Relaxed crystal structures

Mg2SnSiN4 (Pc), relaxed in r2SCAN:
{"group": "Pn", "cell": {"a": 6.632, "b": 5.6, "c": 5.24, "beta": 90.19}, "sites": [["Mg", "2a", 0.75, 0.3227, 0.99], ["Mg", "2a", 0.498, 0.8453, 0.9884], ["Sn", "2a", 0.2455, 0.3271, 0.9934], ["Si", "2a", -0.0022, 0.8251, -0.0031], ["N", "2a", 0.2188, 0.6811, 0.8892], ["N", "2a", 0.7766, 0.6841, 0.8883], ["N", "2a", 0, 0.1222, 0.8891], ["N", "2a", -0.0044, 0.8171, 0.3298]]}

Zn2SnSiN4 (Pc), relaxed in r2SCAN:
{"group": "Pn", "cell": {"a": 6.473, "b": 5.549, "c": 5.256, "beta": 90.11}, "sites": [["Zn", "2a", 0.75, 0.3207, 0.992], ["Zn", "2a", 0.4997, 0.845, 0.9905], ["Sn", "2a", 0.2467, 0.3298, 0.9914], ["Si", "2a", 0.9982, 0.8281, 0.9919], ["N", "2a", 0.2224, 0.6837, 0.8802], ["N", "2a", 0.7745, 0.68, 0.8842], ["N", "2a", 0.9979, 0.1244, 0.8793], ["N", "2a", 0.9994, 0.8223, 0.3238]]}

ZnBeSnSiN4 (Pc), relaxed in r2SCAN:
{"group": "Pn", "cell": {"a": 6.253, "b": 5.363, "c": 5.068, "beta": 90.14}, "sites": [["Be", "2a", 0.75, 0.3181, 0], ["Zn", "2a", 0.5018, 0.8443, -0.0022], ["Sn", "2a", 0.2486, 0.3424, -0.0027], ["Si", "2a", -0.0001, 0.8278, -0.0008], ["N", "2a", 0.2246, 0.6964, 0.8498], ["N", "2a", 0.776, 0.6497, 0.9059], ["N", "2a", 0.9769, 0.1397, 0.9008], ["N", "2a", 0.0243, 0.8056, 0.3427]]}

ZnBeSnGeN4 (Pc), relaxed in r2SCAN:
{"group": "Pn", "cell": {"a": 6.342, "b": 5.475, "c": 5.154, "beta": 90.18}, "sites": [["Be", "2a", 0.75, 0.3221, 0], ["Zn", "2a", 0.5015, 0.8399, 0.9977], ["Sn", "2a", 0.2494, 0.3451, 0.9974], ["Ge", "2a", -0.0007, 0.8314, 0.9988], ["N", "2a", 0.235, 0.6902, 0.8441], ["N", "2a", 0.7652, 0.6428, 0.9003], ["N", "2a", 0.977, 0.1569, 0.894], ["N", "2a", 0.0237, 0.8109, 0.3606]]}

KAgMgSnO4 (P21/m), relaxed in r2SCAN:
{"group": "P2_1/m", "cell": {"a": 5.458, "b": 3.183, "c": 12.309, "beta": 90.18}, "sites": [["Ag", "2e", 0.2544, 0.25, 0.0048], ["K", "2e", 0.2414, 0.25, 0.4966], ["Sn", "2e", 0.5855, 0.25, 0.2533], ["Mg", "2e", 0.0822, 0.75, 0.2511], ["O", "2e", 0.2566, 0.25, 0.1736], ["O", "2e", 0.7451, 0.75, 0.1663], ["O", "2e", 0.9051, 0.25, 0.3403], ["O", "2e", 0.4252, 0.75, 0.3436]]}

RbCaAgSnO4 (P21/m), relaxed in r2SCAN:
{"group": "P2_1/m", "cell": {"a": 5.955, "b": 3.329, "c": 12.595, "beta": 91.01}, "sites": [["Ag", "2e", 0.2924, 0.25, 0.0021], ["Rb", "2e", 0.2428, 0.25, 0.4937], ["Sn", "2e", 0.586, 0.25, 0.251], ["Ca", "2e", 0.0791, 0.75, 0.2375], ["O", "2e", 0.2905, 0.25, 0.1661], ["O", "2e", 0.7173, 0.75, 0.1632], ["O", "2e", 0.8841, 0.25, 0.3343], ["O", "2e", 0.4457, 0.75, 0.3381]]}

ZnBeSnSiN4 (I-4), relaxed in r2SCAN:
{"group": "I-4", "cell": {"a": 4.443, "c": 8.6}, "sites": [["Be", "2a", 0, 0, 0], ["Zn", "2c", 0, 0.5, 0.25], ["Sn", "2b", 0, 0, 0.5], ["Si", "2d", 0, 0.5, 0.75], ["N", "8g", 0.1962, 0.2517, 0.872]]}

RbKMgSnS4 (I222), relaxed in r2SCAN:
{"group": "I222", "cell": {"a": 7.931, "b": 7.972, "c": 6.619}, "sites": [["Sn", "2a", 0, 0, 0], ["K", "2b", 0.5, 0, 0], ["Mg", "2c", 0, 0, 0.5], ["Rb", "2d", 0, 0.5, 0], ["S", "8k", 0.1626, 0.1601, 0.2408]]}

Zn8Be4Sn5Si7N24 (P1), relaxed in r2SCAN:
{"group": "P1", "cell": {"a": 6.303, "b": 7.402, "c": 11.529, "alpha": 105.62, "beta": 90.13, "gamma": 89.91}, "sites": [["Zn", "1a", 0.75, 0.213, 0.106], ["Be", "1a", 0.7463, 0.8779, 0.4396], ["Be", "1a", 0.7483, 0.5347, 0.774], ["Zn", "1a", 0.4915, 0.5601, 0.2757], ["Zn", "1a", 0.5032, 0.224, 0.6183], ["Zn", "1a", 0.4914, 0.8968, 0.9505], ["Si", "1a", 0.2475, 0.2228, 0.1089], ["Sn", "1a", 0.2455, 0.8843, 0.451], ["Sn", "1a", 0.2474, 0.5582, 0.7756], ["Si", "1a", -0.0045, 0.5478, 0.2719], ["Si", "1a", -0.0037, 0.2119, 0.6138], ["Si", "1a", 0.0123, 0.8847, 0.9454], ["Zn", "1a", 0.2486, 0.2801, 0.3877], ["Be", "1a", 0.2473, 0.9507, 0.7301], ["Be", "1a", 0.2471, 0.6072, 0.0553], ["Zn", "1a", 0.0093, 0.9347, 0.2159], ["Zn", "1a", -0.006, 0.6043, 0.5542], ["Zn", "1a", 0.0053, 0.2703, 0.8889], ["Sn", "1a", 0.7446, 0.2683, 0.3894], ["Sn", "1a", 0.7456, 0.9398, 0.7257], ["Sn", "1a", 0.7473, 0.6107, 0.0482], ["Si", "1a", 0.4927, 0.9433, 0.22], ["Si", "1a", 0.505, 0.6163, 0.5606], ["Si", "1a", 0.4852, 0.28, 0.8932], ["N", "1a", 0.2247, 0.1664, 0.5269], ["N", "1a", 0.2253, 0.8396, 0.8465], ["N", "1a", 0.216, 0.4703, 0.1736], ["N", "1a", 0.7754, 0.1267, 0.5212], ["N", "1a", 0.7773, 0.8059, 0.8619], ["N", "1a", 0.767, 0.4885, 0.1875], ["N", "1a", 0.9846, 0.7904, 0.344], ["N", "1a", 0.9729, 0.4541, 0.6814], ["N", "1a", 0.0251, 0.1264, 0.018], ["N", "1a", -0.0026, 0.4351, 0.3855], ["N", "1a", 0.0199, 0.0865, 0.7218], ["N", "1a", 0.0276, 0.7507, 0.0493], ["N", "1a", 0.7264, 0.0695, 0.2283], ["N", "1a", 0.7233, 0.7592, 0.5569], ["N", "1a", 0.719, 0.4086, 0.8877], ["N", "1a", 0.2778, 0.0969, 0.2206], ["N", "1a", 0.2749, 0.7569, 0.5892], ["N", "1a", 0.2708, 0.4341, 0.9147], ["N", "1a", 0.4951, 0.4526, 0.4219], ["N", "1a", 0.4726, 0.103, 0.7576], ["N", "1a", 0.4723, 0.7645, 0.0859], ["N", "1a", 0.5103, 0.8489, 0.345], ["N", "1a", 0.5277, 0.5116, 0.6801], ["N", "1a", 0.4727, 0.1833, 0.0158]]}

RbKSn2O3 (R-3m), relaxed in r2SCAN:
{"group": "R-3m", "cell": {"a": 6.096, "c": 14.578}, "sites": [["Rb", "3a", 0, 0, 0], ["K", "3b", 0, 0, 0.5], ["Sn", "6c", 0, 0, 0.2613], ["O", "9e", 0.5, 0, 0]]}
